Relaxed structures: Im-3m Li(110) on Pnma Fe3C(110)

9 cells of Li(110) on 2 of Fe3C(110), with [1-12] along [1-10]; the film is strained by +0.6% and −2.2% in the plane and +0.7% along its normal. The learned potential PET-MAD placed the film on the substrate, for up to three pairs of terminations. DFT then relaxed up to 6 Å on each side of the interface, with the rest of the substrate held and the rest of the film rigid, and the same atoms of each slab alone.

The interface (C24Fe72Li45), relaxed in r2SCAN+rVV10:
141
Lattice="0 8.3196 0 -9.0766 0 0 0 0 35.84" pbc="T T F"
Fe -8.339 4.595 6.64
Fe -3.801 4.595 6.64
C -7.091 2.99 6.684
C -2.552 2.99 6.684
Fe -7.547 6.871 7.036
Fe -3.009 6.871 7.036
Fe -7.545 1.062 7.137
Fe -3.007 1.062 7.137
Fe -5.276 8.274 7.246
Fe -0.738 8.274 7.246
Fe -5.278 2.466 7.347
Fe -0.74 2.466 7.347
Fe -6.07 4.741 7.743
Fe -1.532 4.741 7.743
C -4.822 6.346 7.699
C -0.283 6.346 7.699
C -8.793 1.385 8.71
C -4.255 1.385 8.71
Fe -7.545 2.99 8.665
Fe -3.007 2.99 8.665
Fe -8.337 5.266 9.061
Fe -3.798 5.266 9.061
Fe -8.339 7.777 9.162
Fe -3.801 7.777 9.162
Fe -6.07 6.669 9.271
Fe -1.532 6.669 9.271
Fe -6.068 0.86 9.371
Fe -1.529 0.86 9.371
C -6.524 4.741 9.723
C -1.986 4.741 9.723
Fe -5.276 3.136 9.768
Fe -0.738 3.136 9.768
Fe -8.339 1.385 10.69
Fe -3.801 1.385 10.69
C -7.091 8.1 10.734
C -2.552 8.1 10.734
Fe -7.547 3.661 11.086
Fe -3.009 3.661 11.086
Fe -7.545 6.171 11.187
Fe -3.007 6.171 11.187
Fe -5.276 5.064 11.296
Fe -0.738 5.064 11.296
Fe -5.278 7.575 11.397
Fe -0.74 7.575 11.397
C -4.822 3.136 11.748
C -0.283 3.136 11.748
Fe -6.07 1.531 11.793
Fe -1.532 1.531 11.793
Fe -7.545 8.1 12.715
Fe -3.007 8.1 12.715
C -8.785 6.514 12.764
C -4.247 6.513 12.764
Fe -8.34 2.058 13.107
Fe -3.799 2.061 13.111
Fe -8.329 4.583 13.205
Fe -3.791 4.583 13.205
Fe -6.075 3.443 13.322
Fe -1.535 3.446 13.325
Fe -6.047 5.965 13.407
Fe -1.506 5.963 13.404
C -6.546 1.512 13.76
C -2.007 1.517 13.764
Fe -5.274 8.249 13.819
Fe -0.735 8.254 13.82
Fe -8.299 6.511 14.739
Fe -3.763 6.506 14.742
C -7.061 4.894 14.765
C -2.518 4.892 14.764
Fe -7.558 0.486 15.162
Fe -3.017 0.483 15.161
Fe -7.625 3.014 15.245
Fe -5.327 1.835 15.316
Fe -0.791 1.837 15.327
Fe -3.081 3.016 15.256
Fe -5.271 4.353 15.433
Fe -0.73 4.353 15.441
Fe -6.052 6.672 15.787
Fe -1.514 6.67 15.775
C -4.81 8.237 15.817
C -0.274 8.236 15.82
Fe -7.538 4.899 16.763
Fe -3.001 4.896 16.762
C -8.823 3.321 16.969
C -4.319 3.322 16.963
Fe -8.284 7.193 17.166
Fe -3.745 7.2 17.164
Fe -8.444 1.359 17.276
Fe -3.915 1.389 17.269
Fe -6.115 0.203 17.412
Fe -1.608 0.211 17.394
Fe -6.221 2.691 17.368
Fe -1.619 2.691 17.408
Fe -5.28 5.034 17.746
C -6.581 6.453 17.692
C -2.027 6.461 17.665
Fe -0.742 5.029 17.756
Li -8.254 3.271 19.031
Li -3.638 3.332 19.024
Li -7.575 5.691 19.339
Li -2.965 5.749 19.318
Li -0.903 7.085 19.415
Li -7.814 0.264 19.468
Li -3.478 0.305 19.477
Li -5.448 6.962 19.466
Li -1.258 1.723 19.881
Li -5.82 1.981 19.873
Li -0.952 4.49 21.379
Li -6.712 4.452 21.818
Li -3.965 5.235 21.847
Li -8.113 1.76 21.999
Li -3.705 2.27 21.965
Li -8.449 7.102 21.977
Li -2.298 7.788 22.017
Li -5.517 7.961 22.039
Li -6.546 0.687 24.373
Li -3.521 0.687 24.373
Li -0.495 0.687 24.373
Li -8.563 3.461 24.373
Li -5.538 3.461 24.373
Li -2.513 3.461 24.373
Li -7.555 6.234 24.373
Li -4.529 6.234 24.373
Li -1.504 6.234 24.373
Li -7.555 2.076 26.802
Li -4.53 2.076 26.802
Li -1.504 2.076 26.802
Li -6.547 4.849 26.802
Li -3.521 4.849 26.802
Li -0.495 4.849 26.802
Li -8.564 7.622 26.802
Li -5.538 7.622 26.802
Li -2.513 7.622 26.802
Li -6.543 0.696 29.177
Li -3.518 0.696 29.177
Li -0.492 0.696 29.177
Li -8.56 3.469 29.177
Li -5.535 3.469 29.177
Li -2.509 3.469 29.177
Li -7.552 6.242 29.177
Li -4.526 6.242 29.177
Li -1.501 6.242 29.177

The strained slab of Im-3m Li(110) alone (Li45), relaxed in r2SCAN+rVV10:
45
Lattice="0 8.3196 0 -9.0766 0 0 0 0 23.04" pbc="T T F"
Li -6.518 0.646 6.719
Li -3.492 0.646 6.719
Li -0.467 0.646 6.719
Li -8.535 3.42 6.719
Li -5.509 3.42 6.719
Li -2.483 3.42 6.719
Li -7.526 6.193 6.719
Li -4.501 6.193 6.719
Li -1.475 6.193 6.719
Li -7.527 2.028 9.092
Li -4.502 2.028 9.092
Li -1.476 2.028 9.092
Li -6.519 4.801 9.092
Li -3.493 4.801 9.092
Li -0.468 4.801 9.092
Li -8.536 7.575 9.092
Li -5.51 7.575 9.092
Li -2.485 7.575 9.092
Li -6.52 0.637 11.517
Li -3.495 0.637 11.517
Li -0.469 0.637 11.517
Li -8.537 3.411 11.517
Li -5.512 3.411 11.517
Li -2.486 3.411 11.517
Li -7.529 6.184 11.517
Li -4.503 6.184 11.517
Li -1.478 6.184 11.517
Li -7.529 2.026 13.946
Li -4.503 2.026 13.946
Li -1.478 2.026 13.946
Li -6.52 4.8 13.946
Li -3.495 4.8 13.946
Li -0.469 4.8 13.946
Li -8.537 7.573 13.946
Li -5.512 7.573 13.946
Li -2.486 7.573 13.946
Li -6.517 0.646 16.321
Li -3.492 0.646 16.321
Li -0.466 0.646 16.321
Li -8.534 3.419 16.321
Li -5.509 3.419 16.321
Li -2.483 3.419 16.321
Li -7.526 6.192 16.321
Li -4.5 6.192 16.321
Li -1.475 6.192 16.321

The interface (C24Fe72Li45), relaxed in r2SCAN+rVV10:
141
Lattice="0 8.3196 0 -9.0766 0 0 0 0 35.84" pbc="T T F"
C -7.091 2.99 6.623
C -2.552 2.99 6.623
Fe -7.547 6.871 6.975
Fe -3.009 6.871 6.975
Fe -7.545 1.062 7.075
Fe -3.007 1.062 7.075
Fe -5.276 8.274 7.185
Fe -0.738 8.274 7.185
Fe -5.278 2.466 7.285
Fe -0.74 2.466 7.285
C -4.822 6.346 7.637
C -0.283 6.346 7.637
Fe -6.07 4.741 7.682
Fe -1.532 4.741 7.682
C -8.793 1.385 8.648
C -4.255 1.385 8.648
Fe -7.545 2.99 8.604
Fe -3.007 2.99 8.604
Fe -8.337 5.266 9
Fe -3.798 5.266 9
Fe -8.339 7.777 9.1
Fe -3.801 7.777 9.1
Fe -6.07 6.669 9.21
Fe -1.532 6.669 9.21
Fe -6.068 0.86 9.31
Fe -1.529 0.86 9.31
Fe -5.276 3.136 9.707
Fe -0.738 3.136 9.707
C -6.524 4.741 9.662
C -1.986 4.741 9.662
Fe -8.339 1.385 10.629
Fe -3.801 1.385 10.629
C -7.091 8.1 10.673
C -2.552 8.1 10.673
Fe -7.547 3.661 11.025
Fe -3.009 3.661 11.025
Fe -7.545 6.171 11.125
Fe -3.007 6.171 11.125
Fe -5.276 5.064 11.235
Fe -0.738 5.064 11.235
Fe -5.278 7.575 11.335
Fe -0.74 7.575 11.335
Fe -6.07 1.531 11.732
Fe -1.532 1.531 11.732
C -4.822 3.136 11.687
C -0.283 3.136 11.687
C -8.793 6.495 12.698
C -4.255 6.495 12.698
Fe -7.545 8.1 12.654
Fe -3.007 8.1 12.654
Fe -8.339 2.059 13.053
Fe -3.794 2.062 13.054
Fe -8.34 4.572 13.149
Fe -3.803 4.571 13.149
Fe -6.075 3.446 13.261
Fe -1.535 3.45 13.262
Fe -6.061 5.964 13.348
Fe -1.523 5.965 13.342
C -6.534 1.533 13.716
C -1.984 1.543 13.72
Fe -5.279 8.257 13.756
Fe -0.738 8.264 13.757
C -7.084 4.886 14.705
C -2.547 4.896 14.705
Fe -8.329 6.492 14.67
Fe -3.795 6.492 14.67
Fe -7.547 0.449 15.066
Fe -3 0.445 15.052
Fe -7.571 2.979 15.194
Fe -3.02 2.985 15.201
Fe -5.29 1.844 15.273
Fe -0.759 1.849 15.3
Fe -5.297 4.363 15.377
Fe -0.76 4.369 15.376
Fe -6.07 6.668 15.725
Fe -1.542 6.678 15.706
C -4.79 8.224 15.733
C -0.268 8.238 15.739
C -8.9 3.271 16.74
C -4.347 3.279 16.743
Fe -7.535 4.865 16.73
Fe -3.004 4.869 16.731
Fe -8.318 7.156 17.073
Fe -3.762 7.185 17.102
Fe -8.39 1.313 17.199
Fe -3.846 1.323 17.157
Fe -6.135 0.196 17.3
Fe -1.6 0.196 17.322
Fe -6.161 2.742 17.409
Fe -1.627 2.752 17.469
C -2.082 6.468 17.611
Fe -5.258 5.122 17.703
Fe -0.702 5.134 17.675
C -6.645 6.484 17.659
Fe -8.252 3.217 18.599
Fe -3.763 3.198 18.629
Li -3.193 5.695 19.215
Li -7.895 0.017 19.337
Li -7.707 5.606 19.291
Li -5.477 7.104 19.406
Li -1.103 7.064 19.417
Li -3.424 0.533 19.496
Li -0.948 1.555 19.65
Li -6.004 1.739 19.694
Li -1.29 4.09 20.021
Li -5.505 4.22 20.384
Li -3.185 3.143 21.728
Li -8.095 3.312 21.683
Li -3.582 6.225 21.949
Li -7.974 0.506 22.015
Li -0.502 6.05 21.993
Li -1.827 0.454 22.079
Li -4.946 0.645 22.073
Li -6.673 6.277 22.067
Li -6.749 1.953 24.395
Li -3.724 1.953 24.395
Li -0.698 1.953 24.395
Li -7.758 4.726 24.395
Li -4.732 4.726 24.395
Li -1.707 4.726 24.395
Li -8.766 7.5 24.395
Li -5.741 7.5 24.395
Li -2.715 7.5 24.395
Li -7.758 0.569 26.824
Li -4.732 0.569 26.824
Li -1.706 0.569 26.824
Li -8.766 3.342 26.824
Li -5.741 3.342 26.824
Li -2.715 3.342 26.824
Li -6.749 6.115 26.824
Li -3.724 6.115 26.824
Li -0.698 6.115 26.824
Li -6.752 1.961 29.199
Li -3.727 1.961 29.199
Li -0.701 1.961 29.199
Li -7.761 4.734 29.199
Li -4.735 4.734 29.199
Li -1.71 4.734 29.199
Li -8.769 7.508 29.199
Li -5.744 7.508 29.199
Li -2.718 7.508 29.199
